Relaxed structures from a DFT study of interstitial H near the interface of Si3N4 on Si(111)

They can include metastable forms and reference structures, such as a clean host or a free molecule. Learned potentials proposed many of the starting structures, and made any amorphous part.

A periodic cell (H26N83Si172, charge -1), relaxed in r2SCAN:
281
Lattice="11.5491 0 0 0 13.3358 0 -0.9832 0.6514 26.3475" pbc="T T T"
Si 1.611 3.39 0.499
Si 7.43 6.51 0.46
Si 11.141 6.68 0.477
Si 3.616 6.926 0.588
Si 11.216 0.314 0.73
Si 5.275 3.603 0.698
Si 1.791 10.185 0.666
Si 5.678 10.216 0.722
Si 3.483 0.189 0.768
Si 9.314 10.243 0.93
Si 9.339 3.388 1.01
Si 7.485 0.184 1.143
Si 1.643 5.689 1.19
Si 11.314 9.005 1.236
Si 7.469 8.859 1.385
Si 5.446 5.761 1.536
Si 3.684 9.102 1.471
Si 1.567 12.399 1.494
Si 3.487 2.385 1.57
Si 7.255 2.476 1.606
Si 9.321 5.668 1.606
Si 5.458 12.413 1.551
Si 11.322 2.413 1.721
Si 9.428 12.424 1.802
Si 1.673 5.691 3.669
Si 11.324 9.014 3.704
Si 7.449 8.983 3.787
Si 3.637 9.054 3.823
Si 3.56 2.389 3.913
Si 7.387 2.418 3.942
Si 5.516 5.745 3.894
Si 9.353 5.715 3.938
Si 1.63 12.398 3.861
Si 5.484 12.415 3.888
Si 11.307 2.382 4.027
Si 9.427 12.392 4.08
Si 1.689 7.906 4.535
Si 3.567 4.618 4.636
Si 9.4 7.954 4.62
Si 3.571 11.275 4.608
Si 7.421 11.25 4.595
Si 1.672 1.258 4.745
Si 5.486 1.29 4.715
Si 9.331 1.304 4.748
Si 7.42 4.623 4.718
Si 11.319 4.629 4.655
Si 5.526 7.954 4.677
Si 11.333 11.207 4.679
Si 1.696 7.906 6.926
Si 3.594 11.278 6.947
Si -0.251 4.605 7.019
Si 3.592 4.595 7.021
Si 9.381 7.941 6.981
Si 5.519 7.952 7.025
Si -0.227 11.27 7.015
Si 7.415 11.278 6.965
Si 1.683 1.27 7.088
Si 5.517 1.288 7.062
Si 9.342 1.28 7.093
Si 7.446 4.611 7.058
Si 1.696 10.142 7.709
Si 9.356 10.177 7.698
Si -0.233 6.823 7.754
Si 3.606 6.804 7.796
Si 7.438 6.837 7.787
Si 5.499 10.186 7.786
Si -0.258 13.509 7.84
Si 3.614 13.468 7.801
Si 1.657 3.506 7.853
Si 5.534 3.509 7.869
Si 9.363 3.492 7.866
Si 7.411 13.486 7.865
Si 1.702 10.174 10.028
Si 9.36 10.181 10.015
Si -0.228 6.809 10.099
Si 7.42 6.821 10.132
Si 5.5 10.187 10.143
Si 3.639 13.458 10.132
Si 1.65 3.508 10.228
Si 9.353 3.465 10.241
Si 3.631 6.772 10.162
Si -0.247 13.544 10.21
Si 5.576 3.504 10.255
Si 7.411 13.479 10.258
Si -0.245 9.075 10.685
Si 3.616 2.352 10.838
Si 3.569 9.012 10.818
Si 7.452 9.065 10.8
Si 9.358 5.727 10.859
Si 1.701 12.386 10.874
Si 9.382 12.361 10.884
Si 1.686 5.744 11.005
Si -0.274 2.431 11.129
Si 5.554 5.719 11.112
Si 5.485 12.356 11.107
Si 7.453 2.339 11.175
Si -0.268 9.077 12.965
Si 3.615 2.339 13.134
Si 3.49 9.029 13.125
Si 7.406 9.085 13.107
Si 9.353 5.791 13.172
Si 9.399 12.337 13.207
Si 1.689 12.439 13.209
Si 1.774 5.787 13.39
Si 5.427 12.314 13.543
Si -0.293 2.558 13.568
Si 5.6 5.731 13.56
Si 7.481 2.294 13.657
Si 9.362 8.043 13.812
Si -0.184 11.241 13.883
Si 1.674 1.352 14.037
Si 1.533 8.049 14.032
Si 5.46 8.098 13.978
Si 7.47 11.235 14.012
Si 3.646 4.471 14.087
Si 3.426 11.109 14.137
Si -0.262 5.029 14.199
Si 9.547 1.045 14.321
Si 5.327 1.203 14.346
Si 7.639 4.65 14.344
N 9.652 8.228 15.521
H 7.656 11.023 15.479
N 5.477 8.771 15.573
N 0.171 11.207 15.617
N 1.965 1.431 15.744
N 3.533 3.867 15.688
N 1.03 8.434 15.729
H 7.101 2.158 15.802
N -0.562 5.877 15.794
N 3.06 10.435 15.767
H 9.332 9.111 15.91
N 9.861 13.553 15.871
N 8.091 4.814 16.034
N 4.79 1.22 16.073
H 6.259 8.456 16.145
Si 3.35 2.229 16.318
Si -0.455 7.635 16.259
Si 1.388 10.099 16.264
H 1.544 0.753 16.388
Si 9.714 5.028 16.649
Si 4.38 9.591 16.611
H -0.294 3.205 16.687
Si -0.574 12.353 16.677
N 7.151 2.267 16.813
N 10.275 3.403 16.852
Si 8.798 13.337 17.233
Si 7.103 3.954 17.268
Si 4.025 4.392 17.278
N 7.071 13.02 17.281
Si 5.963 1.148 17.385
N 5.628 4.632 17.505
H 3.35 7.612 17.484
H 8.162 7.888 17.533
H 3.537 12.461 17.607
H 2.005 5.498 17.674
N 5.249 10.611 17.668
N 9.699 11.903 17.718
N 0.682 12.993 17.719
N 3.814 8.474 17.754
N 3.266 2.868 17.89
N 10.798 8.202 17.939
N 2.947 5.521 18.046
N 1.161 10.317 17.971
Si 6.648 11.518 18.068
H 0.313 0.455 18.236
N 9.557 5.842 18.159
Si 9.646 2.726 18.288
H 1.57 7.761 18.346
N 9.393 1.053 18.447
Si 9.282 7.489 18.378
N 3.242 12.18 18.537
N 8.173 3.628 18.647
N 7.872 10.39 18.564
Si 1.582 11.865 18.701
Si 0.675 8.852 18.758
H 10.035 5.405 18.939
N 5.136 1.436 19.019
H 0.176 3.508 19.16
Si 4.476 11.163 19.179
Si 9.301 11.193 19.226
Si 4.494 8.38 19.31
N -0.597 2.916 19.432
N 6.181 8.149 19.414
Si 3.77 2.559 19.455
N 5.897 12.083 19.497
H 7.342 1.127 19.573
Si 7.409 9.286 19.727
Si 3.097 5.58 19.754
H 1.717 1.557 19.931
Si 8.693 0.684 19.96
N 8.517 7.791 20.007
Si 7.797 4.205 20.178
N 3.749 7.121 20.15
N 10.241 10.162 20.154
Si 5.566 13.588 20.184
N 4.077 4.158 20.274
N 6.615 5.444 20.3
N 4.145 9.817 20.262
N 1.237 8.982 20.405
N 1.489 11.95 20.431
N 8.577 12.368 20.356
N 2.445 1.992 20.492
Si 6.874 7.04 20.495
N 1.572 6.095 20.584
H 9.169 7.913 20.786
N 9.29 4.545 20.942
Si 2.261 7.672 20.877
Si 10.377 3.175 21.002
N 9.174 1.841 21.171
N 6.783 3.266 21.236
Si 5.514 4.432 21.222
N 7.216 9.96 21.266
N 4.355 12.938 21.276
Si 1.285 10.479 21.359
N 6.522 0.702 21.586
Si 2.748 12.481 21.62
N 0.331 3.924 21.801
Si 10.168 10.142 21.826
Si 7.768 11.569 21.762
Si 0.669 5.583 21.93
Si 7.602 1.979 21.973
Si 3.762 9.656 22.04
Si 2.062 1.962 22.201
N 6.542 7.375 22.171
N 2.699 10.911 22.332
N 2.781 8.224 22.423
Si 9.431 5.058 22.533
N -0.839 6.23 22.535
Si 6.609 8.998 22.58
N 0.124 10.449 22.56
Si 5.47 13.146 22.579
N 9.106 11.213 22.716
N 9.58 8.718 22.837
N 2.405 13.673 22.758
N 5.184 4.998 22.874
N 6.528 11.926 23.036
N 5.076 9.583 23.075
N 0.588 1.925 23.194
N 3.317 2.699 23.248
H 2.589 5.478 23.152
N 8.051 5.51 23.332
N 1.671 5.882 23.332
N 9.949 3.642 23.432
Si 6.455 6.126 23.395
Si 0.096 3.533 23.501
N 7.802 1.92 23.673
Si 10.476 7.497 23.671
Si 1.978 7.548 23.804
Si 8.894 9.946 23.864
Si 3.278 1.073 24.02
Si 4.384 3.858 23.996
N 4.939 13.913 24.026
N 7.266 9.553 24.138
Si 5.934 10.683 24.087
N 0.428 8.215 24.166
Si 0.194 9.956 24.198
Si 6.344 1.53 24.557
Si 9.112 2.681 24.589
Si 0.575 1.706 24.898
N 5.593 2.992 24.876
Si 8.351 5.703 25.011
H 3.906 7.993 24.99
N 10.186 10.189 24.974
H 2.052 11.184 24.982
N 0.634 3.483 25.176
H 6.284 3.668 25.198
N 6.728 6.452 25.167
N 9.684 6.863 25.152
N 2.97 7.658 25.201
H 4.899 12.273 25.227
H 3.358 5.573 25.322
N 1.153 10.834 25.287
H 10.163 11.145 25.313
N 2.148 0.986 25.382
N 10.339 1.471 25.355
N 3.863 4.696 25.391
N 5.031 11.273 25.391
N 8.525 4.038 25.611
H 7.649 13.318 25.59
H 8.129 11.299 25.848
N 7.059 0.76 25.858

A periodic cell (H26N83Si172, charge +1), relaxed in r2SCAN:
281
Lattice="11.5491 0 0 0 13.3358 0 -0.9832 0.6514 26.3475" pbc="T T T"
Si 1.615 3.389 0.496
Si 7.43 6.511 0.456
Si 11.145 6.687 0.47
Si 3.617 6.926 0.581
Si 11.223 0.31 0.733
Si 5.279 3.602 0.707
Si 1.789 10.186 0.662
Si 5.688 10.21 0.719
Si 3.494 0.187 0.772
Si 9.323 10.239 0.926
Si 9.348 3.387 0.995
Si 7.492 0.184 1.149
Si 1.644 5.689 1.182
Si 11.32 9.002 1.27
Si 7.476 8.857 1.389
Si 5.447 5.762 1.532
Si 3.687 9.103 1.461
Si 1.575 12.398 1.495
Si 3.488 2.384 1.572
Si 7.263 2.478 1.605
Si 9.324 5.667 1.591
Si 5.467 12.408 1.551
Si 11.326 2.412 1.718
Si 9.434 12.421 1.806
Si 1.672 5.695 3.668
Si 11.327 9.018 3.723
Si 7.45 8.986 3.793
Si 3.639 9.058 3.82
Si 3.558 2.392 3.917
Si 7.388 2.424 3.943
Si 9.354 5.717 3.93
Si 5.515 5.751 3.893
Si 1.631 12.399 3.869
Si 5.486 12.413 3.892
Si 11.306 2.385 4.027
Si 9.427 12.393 4.086
Si 1.694 7.909 4.537
Si 3.567 4.624 4.633
Si 9.399 7.953 4.62
Si 3.572 11.275 4.616
Si 7.422 11.251 4.603
Si 1.671 1.26 4.747
Si 5.486 1.291 4.711
Si 9.331 1.308 4.75
Si 7.42 4.629 4.715
Si 11.318 4.632 4.652
Si 5.526 7.958 4.678
Si 11.332 11.212 4.692
Si 1.695 7.912 6.932
Si -0.255 4.612 7.017
Si 3.589 4.604 7.02
Si 9.38 7.943 6.985
Si 5.518 7.958 7.03
Si -0.234 11.27 7.033
Si 3.592 11.278 6.96
Si 7.413 11.279 6.978
Si 1.678 1.273 7.092
Si 5.513 1.291 7.06
Si 9.338 1.286 7.098
Si 7.444 4.62 7.058
Si 1.692 10.144 7.723
Si 9.349 10.174 7.72
Si 1.654 3.513 7.846
Si -0.235 6.829 7.756
Si 3.605 6.812 7.801
Si 7.438 6.845 7.795
Si 5.498 10.187 7.802
Si -0.264 13.514 7.843
Si 3.61 13.472 7.801
Si 5.531 3.515 7.86
Si 9.359 3.501 7.864
Si 7.405 13.491 7.866
Si 1.691 10.178 10.047
Si 9.344 10.174 10.045
Si -0.23 6.817 10.103
Si 7.419 6.831 10.144
Si 3.631 13.465 10.134
Si 1.646 3.518 10.221
Si 5.568 3.51 10.247
Si 9.346 3.479 10.24
Si 3.629 6.784 10.17
Si 5.497 10.188 10.167
Si -0.258 13.55 10.214
Si 7.399 13.486 10.259
Si -0.253 9.075 10.712
Si 3.609 2.361 10.83
Si 3.562 9.022 10.841
Si 9.359 5.739 10.87
Si 7.437 9.061 10.858
Si 1.692 12.396 10.876
Si 9.368 12.365 10.881
Si 1.684 5.754 11.003
Si -0.279 2.443 11.114
Si 5.552 5.723 11.105
Si 5.473 12.363 11.113
Si 7.445 2.35 11.162
Si -0.281 9.08 12.999
Si 3.601 2.355 13.126
Si 9.362 5.808 13.189
Si 3.484 9.042 13.156
Si 7.388 9.08 13.184
Si 9.375 12.349 13.202
Si 1.666 12.462 13.213
Si 1.78 5.803 13.39
Si -0.298 2.574 13.546
Si 7.468 2.31 13.639
Si 5.604 5.724 13.55
Si 5.407 12.329 13.555
Si 9.363 8.047 13.88
Si -0.206 11.256 13.873
Si 1.661 1.376 14.035
Si 5.428 8.065 14.024
Si 7.45 11.25 14.034
Si 3.647 4.485 14.081
Si 1.53 8.058 14.062
Si -0.246 5.034 14.198
Si 3.392 11.132 14.152
Si 9.534 1.074 14.285
Si 5.309 1.223 14.336
Si 7.648 4.656 14.34
H 7.628 11.046 15.507
N 9.688 8.225 15.599
N 0.138 11.226 15.623
N 1.94 1.479 15.749
N 3.539 3.897 15.692
N 5.343 8.608 15.694
H 7.102 2.148 15.787
N -0.528 5.872 15.823
N 1.051 8.43 15.802
N 3.001 10.462 15.822
N 9.854 13.596 15.852
N 8.113 4.807 16.037
H 9.385 9.121 15.971
N 4.766 1.244 16.073
Si 3.333 2.265 16.315
Si -0.416 7.61 16.307
H 6.143 8.33 16.259
Si 1.307 10.116 16.29
H 1.53 0.796 16.389
Si 9.739 5.001 16.64
Si 4.329 9.634 16.589
Si -0.589 12.411 16.646
H -0.283 3.159 16.658
N 7.159 2.25 16.801
N 10.297 3.382 16.857
N 7.046 13.015 17.249
Si 8.767 13.372 17.187
Si 7.124 3.942 17.259
Si 4.053 4.413 17.27
Si 5.941 1.161 17.365
N 5.656 4.638 17.506
H 3.409 7.536 17.514
H 8.197 7.853 17.541
H 3.537 12.447 17.573
H 2.044 5.479 17.656
N 5.234 10.556 17.689
N 9.674 11.91 17.655
N 0.653 13.033 17.73
N 3.591 8.51 17.828
N 3.258 2.911 17.895
N 2.985 5.593 18.024
N 10.852 8.154 18.046
N 1.06 10.355 18.021
Si 6.636 11.509 18.026
H 2.674 8.875 18.122
H 0.308 0.521 18.222
N 9.598 5.798 18.166
Si 9.663 2.711 18.289
N 9.392 1.038 18.431
Si 9.292 7.42 18.398
N 7.865 10.357 18.521
N 3.238 12.158 18.5
N 8.185 3.604 18.64
Si 1.573 11.93 18.704
H 10.099 5.364 18.934
N 5.13 1.44 19.008
Si 0.084 9.332 19.044
Si 9.257 11.221 19.131
H 0.165 3.506 19.174
Si 4.479 11.19 19.196
N 6.157 8.102 19.346
N -0.584 2.881 19.444
Si 4.5 8.389 19.407
H 7.335 1.056 19.535
Si 3.761 2.561 19.451
N 5.914 12.081 19.467
Si 7.376 9.254 19.676
Si 3.095 5.575 19.752
Si 8.7 0.665 19.942
H 1.634 1.751 19.91
N 8.497 7.775 19.998
N 10.358 10.159 20.002
Si 7.802 4.17 20.172
N 3.719 7.132 20.166
Si 5.602 13.599 20.163
N 4.072 4.166 20.271
N 6.616 5.41 20.281
N 1.205 8.994 20.346
N 4.132 9.831 20.268
N 8.603 12.325 20.309
N 1.519 11.959 20.433
N 2.442 1.979 20.486
N 1.541 6.1 20.537
Si 6.863 7.001 20.476
H 9.101 7.877 20.822
N 9.294 4.52 20.933
Si 2.2 7.678 20.86
Si 10.383 3.149 21.018
N 9.172 1.809 21.155
N 6.78 3.236 21.232
Si 5.517 4.412 21.227
N 7.202 9.934 21.207
N 4.383 12.933 21.242
Si 1.368 10.493 21.375
N 6.57 0.657 21.566
Si 2.776 12.52 21.614
Si 7.751 11.549 21.713
N 0.356 3.905 21.791
Si 10.22 10.1 21.788
Si 0.675 5.564 21.914
Si 7.616 1.959 21.977
N 6.534 7.358 22.134
Si 3.764 9.655 22.071
Si 2.068 1.968 22.203
N 2.744 10.945 22.341
N 2.735 8.262 22.391
Si 9.432 5.039 22.523
N -0.83 6.205 22.522
N 0.158 10.43 22.516
Si 6.613 8.976 22.55
N 9.129 11.165 22.597
Si 5.492 13.133 22.565
N 9.616 8.695 22.753
N 2.433 13.683 22.756
N 5.189 4.995 22.865
N 6.54 11.891 23.001
H 2.619 5.485 23.119
N 5.09 9.554 23.069
N 0.595 1.908 23.189
N 3.332 2.7 23.24
N 8.061 5.515 23.316
N 1.699 5.89 23.288
N 9.954 3.606 23.391
Si 6.46 6.115 23.392
Si 0.103 3.514 23.495
N 7.816 1.899 23.669
Si 10.491 7.474 23.654
Si 1.98 7.544 23.796
Si 8.916 9.922 23.795
Si 3.3 1.08 24.024
Si 4.391 3.857 24
N 4.963 13.909 23.999
N 0.432 8.211 24.136
N 7.298 9.534 24.08
Si 5.959 10.661 24.079
Si 0.206 9.95 24.184
Si 6.358 1.526 24.559
Si 9.127 2.667 24.586
Si 0.586 1.698 24.9
N 5.606 2.988 24.861
N 10.185 10.173 24.901
Si 8.357 5.706 25.005
H 3.922 7.963 24.98
H 2.048 11.195 24.98
N 6.732 6.456 25.149
N 9.687 6.877 25.128
N 0.636 3.482 25.162
H 6.287 3.661 25.211
N 2.972 7.664 25.183
H 4.953 12.261 25.223
N 10.349 1.464 25.349
H 3.343 5.553 25.325
N 1.146 10.838 25.27
H 10.142 11.097 25.315
N 2.167 0.988 25.378
N 3.872 4.691 25.391
N 5.061 11.257 25.377
N 8.546 4.038 25.589
H 7.674 13.327 25.602
H 8.15 11.28 25.835
N 7.064 0.757 25.86

A periodic cell (H26N83Si172, net moment 1 μB), relaxed in r2SCAN:
281
Lattice="11.5491 0 0 0 13.3358 0 -0.9832 0.6514 26.3475" pbc="T T T"
Si 1.612 3.39 0.494
Si 7.432 6.507 0.454
Si 11.142 6.678 0.471
Si 3.616 6.925 0.584
Si 11.214 0.313 0.725
Si 5.275 3.604 0.691
Si 1.794 10.182 0.661
Si 5.681 10.217 0.72
Si 3.481 0.189 0.765
Si 9.314 10.243 0.925
Si 9.338 3.387 1.007
Si 7.485 0.183 1.141
Si 1.646 5.689 1.188
Si 11.316 9.006 1.224
Si 7.473 8.858 1.384
Si 5.451 5.761 1.533
Si 3.69 9.102 1.47
Si 1.569 12.399 1.494
Si 3.49 2.386 1.568
Si 7.256 2.477 1.606
Si 9.326 5.668 1.606
Si 5.459 12.415 1.551
Si 11.327 2.414 1.719
Si 9.43 12.424 1.799
Si 1.673 5.69 3.665
Si 11.324 9.013 3.695
Si 7.449 8.983 3.783
Si 3.636 9.053 3.82
Si 3.56 2.389 3.909
Si 7.386 2.419 3.94
Si 5.516 5.745 3.889
Si 9.352 5.716 3.935
Si 1.628 12.398 3.858
Si 5.483 12.416 3.885
Si 11.305 2.382 4.023
Si 9.427 12.391 4.076
Si 1.69 7.907 4.532
Si 3.569 4.62 4.633
Si 9.403 7.956 4.617
Si 3.572 11.276 4.608
Si 7.422 11.25 4.593
Si 1.674 1.258 4.743
Si 5.488 1.29 4.715
Si 9.332 1.305 4.747
Si 7.422 4.624 4.717
Si 11.321 4.631 4.654
Si 5.529 7.955 4.675
Si 11.335 11.205 4.676
Si 1.695 7.905 6.921
Si 3.593 11.277 6.945
Si -0.253 4.604 7.015
Si 3.591 4.594 7.016
Si 9.38 7.94 6.977
Si 5.518 7.951 7.022
Si -0.228 11.269 7.011
Si 7.413 11.277 6.962
Si 1.681 1.269 7.084
Si 5.516 1.287 7.06
Si 9.341 1.279 7.09
Si 7.445 4.611 7.055
Si 1.698 10.141 7.707
Si 9.358 10.178 7.698
Si -0.233 6.825 7.753
Si 3.607 6.804 7.794
Si 7.44 6.837 7.787
Si 5.501 10.185 7.786
Si -0.257 13.509 7.838
Si 3.616 13.469 7.801
Si 1.658 3.507 7.85
Si 5.535 3.51 7.867
Si 9.364 3.492 7.865
Si 7.413 13.486 7.865
Si 1.701 10.173 10.024
Si 9.357 10.181 10.013
Si -0.231 6.808 10.095
Si 7.417 6.819 10.129
Si 5.498 10.186 10.142
Si 3.638 13.456 10.13
Si 1.646 3.507 10.223
Si 9.35 3.462 10.238
Si 3.629 6.77 10.157
Si -0.248 13.544 10.206
Si 5.574 3.503 10.252
Si 7.408 13.478 10.255
Si -0.242 9.076 10.688
Si 3.617 2.352 10.839
Si 3.571 9.011 10.821
Si 7.455 9.064 10.802
Si 9.36 5.725 10.86
Si 1.703 12.386 10.873
Si 9.384 12.363 10.888
Si 1.686 5.744 11.004
Si -0.273 2.431 11.13
Si 5.554 5.719 11.113
Si 5.487 12.355 11.109
Si 7.454 2.34 11.176
Si -0.275 9.08 12.964
Si 3.611 2.336 13.133
Si 3.485 9.028 13.127
Si 7.401 9.083 13.106
Si 9.344 5.787 13.171
Si 9.392 12.335 13.209
Si 1.688 12.435 13.206
Si 1.767 5.791 13.385
Si 5.423 12.311 13.54
Si -0.296 2.558 13.565
Si 5.594 5.731 13.557
Si 7.476 2.289 13.653
Si 9.364 8.043 13.816
Si -0.181 11.245 13.892
Si 1.677 1.348 14.043
Si 1.532 8.055 14.042
Si 5.46 8.101 13.986
Si 7.471 11.232 14.02
Si 3.648 4.468 14.092
Si 3.429 11.108 14.146
Si -0.261 5.037 14.209
Si 9.556 1.044 14.332
Si 5.328 1.203 14.352
Si 7.642 4.651 14.352
N 9.653 8.227 15.521
H 7.656 11.022 15.486
N 5.48 8.775 15.576
N 0.173 11.21 15.62
N 1.966 1.425 15.746
N 3.529 3.866 15.688
N 1.029 8.437 15.732
H 7.095 2.161 15.801
N -0.56 5.878 15.797
N 3.061 10.436 15.769
H 9.318 9.098 15.921
N 9.864 13.553 15.874
N 8.093 4.814 16.036
N 4.791 1.22 16.072
H 6.263 8.463 16.149
Si 3.35 2.227 16.323
Si -0.455 7.638 16.269
Si 1.389 10.102 16.273
H 1.54 0.753 16.395
Si 4.381 9.592 16.619
H -0.29 3.21 16.7
Si 9.717 5.027 16.657
Si -0.571 12.354 16.686
N 7.148 2.268 16.812
N 10.274 3.4 16.848
Si 8.798 13.334 17.236
Si 7.101 3.954 17.271
Si 4.023 4.393 17.281
N 7.07 13.019 17.279
Si 5.965 1.147 17.39
N 5.628 4.636 17.495
H 3.341 7.616 17.489
H 8.162 7.881 17.533
H 3.539 12.461 17.609
H 2.001 5.494 17.676
N 5.25 10.612 17.671
N 9.7 11.901 17.719
N 0.684 12.999 17.724
N 3.811 8.475 17.756
N 3.268 2.868 17.891
N 10.794 8.206 17.941
N 2.944 5.521 18.046
N 1.157 10.322 17.975
Si 6.649 11.517 18.072
H 0.31 0.457 18.243
N 9.563 5.842 18.163
Si 9.644 2.724 18.288
H 1.563 7.768 18.346
N 9.393 1.052 18.446
Si 9.281 7.488 18.384
N 3.243 12.18 18.538
N 8.172 3.629 18.645
N 7.874 10.388 18.564
Si 1.584 11.869 18.708
Si 0.67 8.858 18.766
N 5.136 1.435 19.019
H 10.014 5.394 18.953
H 0.177 3.507 19.157
Si 4.477 11.164 19.185
Si 9.302 11.19 19.228
Si 4.494 8.381 19.312
N -0.598 2.916 19.428
N 6.18 8.149 19.412
Si 3.769 2.558 19.459
N 5.899 12.084 19.499
H 7.343 1.124 19.572
Si 7.407 9.286 19.728
Si 3.096 5.58 19.755
H 1.725 1.538 19.935
Si 8.694 0.683 19.963
N 8.515 7.79 20.009
Si 7.796 4.205 20.179
N 3.749 7.121 20.151
N 10.246 10.16 20.152
Si 5.567 13.588 20.187
N 4.076 4.157 20.273
N 6.613 5.443 20.297
N 4.146 9.817 20.265
N 1.239 8.984 20.408
N 1.49 11.952 20.435
N 8.579 12.366 20.356
N 2.446 1.99 20.492
Si 6.871 7.039 20.495
N 1.571 6.096 20.582
H 9.166 7.911 20.79
N 9.291 4.545 20.939
Si 2.262 7.672 20.878
Si 10.378 3.175 20.998
N 9.174 1.842 21.17
N 6.783 3.265 21.235
Si 5.513 4.431 21.221
N 7.217 9.959 21.267
N 4.356 12.938 21.278
Si 1.288 10.48 21.362
N 6.524 0.702 21.587
Si 2.75 12.481 21.624
N 0.33 3.924 21.798
Si 10.169 10.141 21.826
Si 7.769 11.569 21.763
Si 0.668 5.584 21.927
Si 7.602 1.98 21.972
Si 3.763 9.656 22.043
Si 2.063 1.961 22.201
N 6.54 7.375 22.169
N 2.7 10.911 22.335
N 2.783 8.223 22.424
Si 9.431 5.059 22.53
N -0.84 6.23 22.532
Si 6.609 8.997 22.581
N 0.125 10.449 22.561
Si 5.472 13.146 22.58
N 9.108 11.212 22.716
N 9.581 8.718 22.837
N 2.406 13.673 22.76
N 5.184 4.997 22.873
N 6.53 11.926 23.038
H 2.588 5.477 23.148
N 5.077 9.582 23.078
N 0.588 1.926 23.193
N 3.317 2.699 23.248
N 8.05 5.509 23.329
N 1.67 5.881 23.33
N 9.95 3.645 23.433
Si 6.454 6.125 23.392
Si 0.096 3.534 23.497
N 7.801 1.923 23.673
Si 10.477 7.496 23.668
Si 1.976 7.546 23.802
Si 8.896 9.945 23.863
Si 3.28 1.075 24.02
Si 4.383 3.859 23.994
N 4.941 13.915 24.027
N 7.268 9.552 24.14
Si 5.936 10.683 24.087
N 0.428 8.214 24.169
Si 0.194 9.955 24.197
Si 6.343 1.534 24.557
Si 9.111 2.683 24.587
Si 0.575 1.706 24.895
N 5.591 2.995 24.88
Si 8.351 5.702 25.005
H 3.906 7.991 24.988
N 10.187 10.191 24.976
H 2.054 11.185 24.977
N 9.684 6.862 25.149
N 0.634 3.483 25.174
H 6.286 3.672 25.194
N 6.728 6.451 25.166
N 2.97 7.657 25.201
H 4.901 12.274 25.227
H 3.352 5.574 25.318
N 1.157 10.832 25.285
H 10.164 11.152 25.302
N 2.148 0.988 25.382
N 10.339 1.472 25.354
N 3.859 4.699 25.388
N 5.033 11.275 25.392
N 8.525 4.039 25.611
H 7.649 13.322 25.587
H 8.125 11.301 25.845
N 7.061 0.765 25.858
